Relaxed surfaces of SnCd8Mg27Te36 (P-4m2)

Miller indices refer to the conventional cell with roughly a = 13.7 Å, c = 12.9 Å. A slab's termination, or an adsorbate's site, needn't be the most stable one. Unless it was free, the lattice is the bulk crystal's, which may come from another functional.

A (100) slab (8 Cd, 27 Mg, 1 Sn and 36 Te atoms), relaxed in r2SCAN with the first 24 atoms held:
72
Lattice="12.9826 0 0 0 13.8155 0 0 0 25.9275" pbc="T T F"
Te 4.673 0 11.634
Te 11.381 0 11.791
Mg 3.159 2.334 11.761
Mg 9.824 2.337 11.764
Te 4.816 4.596 11.797
Te 11.412 4.64 11.775
Mg 3.231 6.908 11.793
Mg 9.761 6.908 11.794
Te 4.816 9.22 11.797
Te 11.412 9.176 11.775
Mg 3.159 11.481 11.761
Mg 9.824 11.479 11.764
Mg 0 0 14.098
Sn 6.491 0 14.098
Te 1.601 2.307 14.098
Te 8.31 2.464 14.098
Mg 0.006 4.618 14.098
Cd 6.485 4.632 14.098
Te 1.631 6.908 14.098
Te 8.169 6.908 14.098
Mg 0.006 9.198 14.098
Cd 6.485 9.184 14.098
Te 8.31 11.351 14.098
Te 1.601 11.508 14.098
Te 4.944 0 6.926
Te 4.97 4.594 6.996
Te 4.97 9.222 6.996
Te 11.46 0 7.062
Te 11.45 4.614 7.051
Te 11.45 9.201 7.051
Mg 3.684 2.293 7.721
Mg 10.169 2.306 7.727
Mg 3.714 6.908 7.721
Mg 10.148 6.908 7.727
Mg 3.684 11.523 7.721
Mg 10.169 11.51 7.727
Cd 6.406 0 9.331
Mg 12.936 0 9.411
Cd 6.416 4.596 9.409
Mg 12.943 4.633 9.387
Cd 6.416 9.219 9.409
Mg 12.943 9.182 9.387
Te 1.556 2.32 9.471
Te 8.105 2.294 9.548
Te 1.617 6.908 9.501
Te 1.556 11.495 9.471
Te 8.105 11.522 9.548
Te 8.092 6.908 9.55
Te 11.342 0 16.364
Te 4.772 4.591 16.363
Te 11.368 4.64 16.378
Te 4.772 9.224 16.363
Te 11.368 9.175 16.378
Mg 3.109 2.325 16.522
Mg 9.777 2.333 16.5
Mg 3.185 6.908 16.477
Mg 9.713 6.908 16.467
Mg 3.109 11.49 16.522
Mg 9.777 11.482 16.5
Te 4.654 0 16.604
Cd 6.954 4.6 18.088
Cd 6.954 9.216 18.088
Mg 0.427 0 18.185
Cd 6.955 0 18.16
Mg 0.432 4.642 18.205
Mg 0.432 9.173 18.205
Te 8.278 6.908 18.845
Te 1.665 2.323 18.886
Te 8.305 2.311 18.854
Te 1.779 6.908 18.866
Te 1.665 11.492 18.886
Te 8.305 11.504 18.854

A (111) slab (16 Cd, 54 Mg, 2 Sn and 72 Te atoms), relaxed in r2SCAN with the first 66 atoms held:
144
Lattice="18.9583 0 0 8.8905 16.7444 0 0 0 29.9936" pbc="T T F"
Te 16.219 4.052 11.713
Te 9.451 15.17 11.718
Te 12.836 9.63 11.78
Mg 1.639 0.983 12.058
Mg 17.315 6.613 12.053
Mg 13.953 12.188 12.058
Te 4.377 0.599 12.394
Te 20.084 6.367 12.404
Te 16.727 11.967 12.381
Sn 5.623 3.381 12.693
Cd 21.231 8.953 12.693
Cd 17.863 14.553 12.693
Te 8.664 3.176 12.992
Te 5.094 8.752 12.983
Te 20.68 14.344 13.006
Mg 12.896 0.153 13.328
Mg 9.608 5.775 13.329
Mg 6.175 11.314 13.334
Te 24.569 16.684 13.607
Te 12.373 5.528 13.669
Te 8.951 11.081 13.674
Mg 16.775 2.497 13.983
Mg 13.447 8.085 14.031
Mg 10.063 13.64 13.991
Te 19.551 2.26 14.33
Te 16.227 7.87 14.316
Te 12.836 13.372 14.342
Mg 17.335 10.423 14.636
Mg 20.598 4.84 14.699
Mg 13.932 15.922 14.696
Te 20.1 10.176 14.996
Te 16.714 15.759 14.998
Te 4.377 4.665 15.179
Cd 8.993 1.586 15.314
Cd 5.627 7.205 15.306
Cd 21.231 12.765 15.304
Te 11.805 1.399 15.588
Te 8.446 6.972 15.582
Te 24.052 12.568 15.595
Mg 12.896 3.955 15.932
Mg 9.534 9.531 15.939
Mg 25.16 15.13 15.856
Te 15.679 3.773 16.232
Te 12.31 9.288 16.293
Te 8.971 14.889 16.255
Mg 1.177 0.708 16.596
Mg 16.756 6.329 16.596
Mg 13.447 11.832 16.596
Te 3.955 0.474 16.937
Te 16.227 11.644 16.9
Te 19.519 6.082 16.961
Mg 5.041 3.033 17.336
Mg 20.662 8.625 17.261
Mg 17.315 14.209 17.254
Te 7.824 2.811 17.597
Te 4.474 8.39 17.605
Te 20.084 13.97 17.611
Cd 8.973 5.395 17.888
Cd 24.585 10.961 17.879
Cd 21.201 16.569 17.886
Te 24.03 16.482 18.014
Te 11.79 5.18 18.197
Te 8.446 10.788 18.195
Mg 16.27 2.237 18.494
Mg 9.608 13.322 18.497
Mg 12.868 7.737 18.557
Te 13.383 9.744 6.912
Te 9.794 15.376 7.092
Te 5.213 1.026 7.629
Te 20.81 6.688 7.572
Te 17.358 12.248 7.598
Cd 2.498 0.567 7.906
Cd 14.559 11.881 7.977
Te 9.031 3.394 8.348
Te 5.744 9.047 8.305
Te 21.229 14.551 8.385
Cd 18.48 7.535 8.467
Mg 6.334 3.273 8.626
Mg 22.055 8.905 8.695
Mg 18.523 14.436 8.698
Te 16.231 0.077 8.924
Te 12.909 5.723 8.991
Te 9.584 11.281 8.986
Mg 13.502 8.435 9.218
Mg 10.459 13.911 9.25
Mg 13.559 0.04 9.35
Mg 10.234 5.645 9.303
Mg 6.934 11.3 9.299
Te 20.124 2.525 9.743
Te 13.298 13.66 9.809
Mg 17.388 2.282 9.924
Cd 14.423 16.222 9.938
Cd 21.125 5.144 9.998
Te 16.444 8.268 9.979
Cd 17.734 10.866 9.956
Te 5.011 5.106 10.198
Te 20.592 10.503 10.407
Te 17.266 16.152 10.457
Mg 9.592 1.928 10.608
Mg 6.237 7.605 10.607
Mg 21.747 13.08 10.651
Te 12.34 1.753 11.124
Te 8.978 7.334 11.111
Te 24.5 12.877 11.114
Mg 13.427 4.374 11.292
Mg 10.093 9.975 11.31
Mg 25.687 15.437 11.256
Te 19.078 2.028 18.834
Te 15.655 7.479 18.878
Te 12.385 13.063 18.893
Mg 16.705 10.065 19.216
Mg 13.363 15.646 19.227
Mg 20.155 4.587 19.26
Te 19.51 9.85 19.479
Te 16.339 15.358 19.637
Te 4.092 4.283 19.702
Mg 8.46 1.311 19.902
Cd 12.931 3.402 19.924
Mg 5.193 7.099 19.953
Mg 20.759 12.277 19.959
Te 23.534 12.359 20.148
Te 7.947 6.74 20.173
Mg 19.265 15.244 20.164
Te 11.238 1.08 20.266
Mg 6.956 4.29 20.411
Mg 0.855 0.01 20.542
Mg 16.64 5.597 20.613
Mg 13.108 11.047 20.654
Sn 24.518 15.144 20.683
Cd 9.171 9.672 20.77
Te 8.354 14.452 20.775
Te 11.821 8.719 20.921
Te 15.401 3.16 20.999
Mg 20.489 7.982 21.25
Mg 4.681 2.096 21.374
Mg 17.005 13.203 21.392
Te 19.169 5.617 21.623
Te 15.648 10.936 21.638
Te 12.253 16.529 21.606
Mg 5.602 10.395 21.937
Te 7.27 2.299 22.178
Te 23 8.124 22.222
Te 19.589 13.504 22.163
Te 7.984 10.545 23.027

A (211) slab (16 Cd, 54 Mg, 2 Sn and 72 Te atoms), relaxed in r2SCAN with the first 54 atoms held:
144
Lattice="18.9583 0 0 1.1774 23.4286 0 0 0 25.3314" pbc="T T F"
Mg 10.072 2.213 10.682
Mg 16.756 9.982 10.708
Mg 4.538 17.839 10.703
Te 6.771 6.401 10.904
Te 13.489 14.218 10.907
Te 1.229 22.014 10.903
Mg 16.272 14.472 11.138
Mg 9.541 6.738 11.15
Mg 3.998 22.363 11.152
Te 18.414 3.177 11.416
Te 6.151 11.01 11.407
Te 12.649 18.81 11.412
Cd 2.272 3.483 11.635
Cd 8.973 11.293 11.616
Sn 15.69 19.102 11.625
Te 17.894 7.685 11.842
Te 5.634 15.554 11.91
Te 12.342 23.341 11.863
Mg 13.934 0.304 12.116
Mg 1.711 8.032 12.095
Mg 8.417 15.848 12.102
Te 10.684 4.439 12.28
Te 17.367 12.186 12.32
Te 5.094 20.062 12.326
Mg 13.447 4.794 12.542
Mg 1.182 12.555 12.562
Mg 7.876 20.372 12.553
Te 3.421 1.143 12.77
Te 10.104 8.954 12.769
Te 16.936 16.579 12.834
Mg 6.204 1.44 12.942
Mg 12.868 9.307 13.027
Mg 19.674 17.054 13.023
Te 2.799 5.738 13.284
Te 9.523 13.547 13.257
Te 16.241 21.535 13.402
Cd 5.618 6.049 13.466
Cd 12.34 13.849 13.482
Cd 19.07 21.66 13.493
Te 14.525 2.505 13.737
Te 2.294 10.248 13.714
Te 8.94 18.062 13.742
Mg 17.308 2.777 13.959
Mg 5.07 10.581 13.957
Mg 11.705 18.395 13.999
Te 13.976 7.007 14.178
Te 1.794 14.755 14.196
Te 8.467 22.589 14.171
Te 6.868 3.697 14.432
Mg 16.756 7.305 14.375
Mg 11.245 22.923 14.415
Mg 4.557 15.112 14.454
Te 13.476 11.514 14.638
Te 1.229 19.301 14.619
Te 13.336 16.836 6.941
Te 18.846 1.535 7.008
Te 6.637 9.435 7.02
Te 18.231 5.78 7.495
Te 5.917 13.565 7.518
Te 12.615 21.328 7.483
Mg 15.781 17.008 7.921
Mg 2.334 1.49 8.033
Mg 9.081 9.319 8.042
Te 10.926 2.485 8.132
Te 17.62 10.212 8.148
Te 5.356 18.032 8.139
Cd 15.015 21.897 8.441
Cd 1.683 6.261 8.513
Te 10.451 7.009 8.531
Cd 8.327 14.081 8.497
Te 17.203 14.754 8.544
Te 4.855 22.58 8.516
Te 16.786 19.528 8.732
Mg 7.82 18.376 8.945
Mg 13.39 2.766 8.955
Te 3.347 3.929 8.988
Mg 1.128 10.576 8.962
Te 10.055 11.788 9.011
Mg 7.374 22.879 9.337
Mg 12.966 7.262 9.39
Mg 19.706 15.099 9.391
Cd 18.012 1.04 9.536
Cd 5.807 8.804 9.524
Cd 12.478 16.656 9.481
Te 15.107 0.649 9.626
Te 2.889 8.515 9.623
Te 9.564 16.302 9.634
Mg 19.31 19.72 9.744
Mg 12.641 11.904 9.808
Mg 5.904 4.062 9.871
Te 14.566 5.106 10.009
Te 2.293 12.925 10.032
Te 8.954 20.724 10.022
Mg 11.81 21.203 10.044
Mg 17.429 5.492 10.069
Mg 5.148 13.345 10.109
Te 7.275 1.753 10.406
Te 13.954 9.611 10.494
Te 1.721 17.451 10.487
Mg 9.61 4.013 14.873
Mg 16.417 11.744 14.978
Mg 4.141 19.677 14.975
Te 6.107 8.291 15.133
Te 18.411 0.5 15.162
Te 12.749 16.086 15.184
Mg 15.712 0.207 15.32
Cd 8.929 8.432 15.345
Mg 10.057 15.726 15.28
Cd 2.489 0.88 15.433
Cd 15.697 16.287 15.391
Te 17.949 5 15.497
Te 5.502 12.764 15.621
Te 12.175 20.569 15.634
Mg 2.871 12.258 15.73
Mg 9.518 20.21 15.773
Mg 1.832 5.311 15.927
Mg 8.23 13.014 15.96
Mg 14.924 20.982 16.004
Te 10.303 1.643 16.11
Te 17.116 9.363 16.15
Cd 11.423 11.1 16.25
Te 4.607 17.254 16.181
Cd 18.096 18.998 16.206
Mg 12.473 5.983 16.296
Mg 12.966 1.928 16.436
Mg 0.891 9.58 16.425
Mg 19.084 13.837 16.404
Mg 6.791 21.811 16.467
Te 9.84 6.163 16.669
Te 16.435 13.964 16.706
Te 4.15 21.857 16.679
Mg 7.219 17.496 16.774
Mg 4.764 6.635 16.953
Te 2.889 3.06 17.081
Mg 15.881 4.627 17.055
Sn 5.701 3.836 17.209
Te 15.722 18.543 17.2
Te 9.058 10.673 17.25
Te 8.695 15.262 17.5
Te 15.482 23.18 17.54
Te 2.225 7.457 17.582
Te 1.388 11.969 17.884
Te 8.055 19.891 17.943
Te 13.541 4.193 18.085
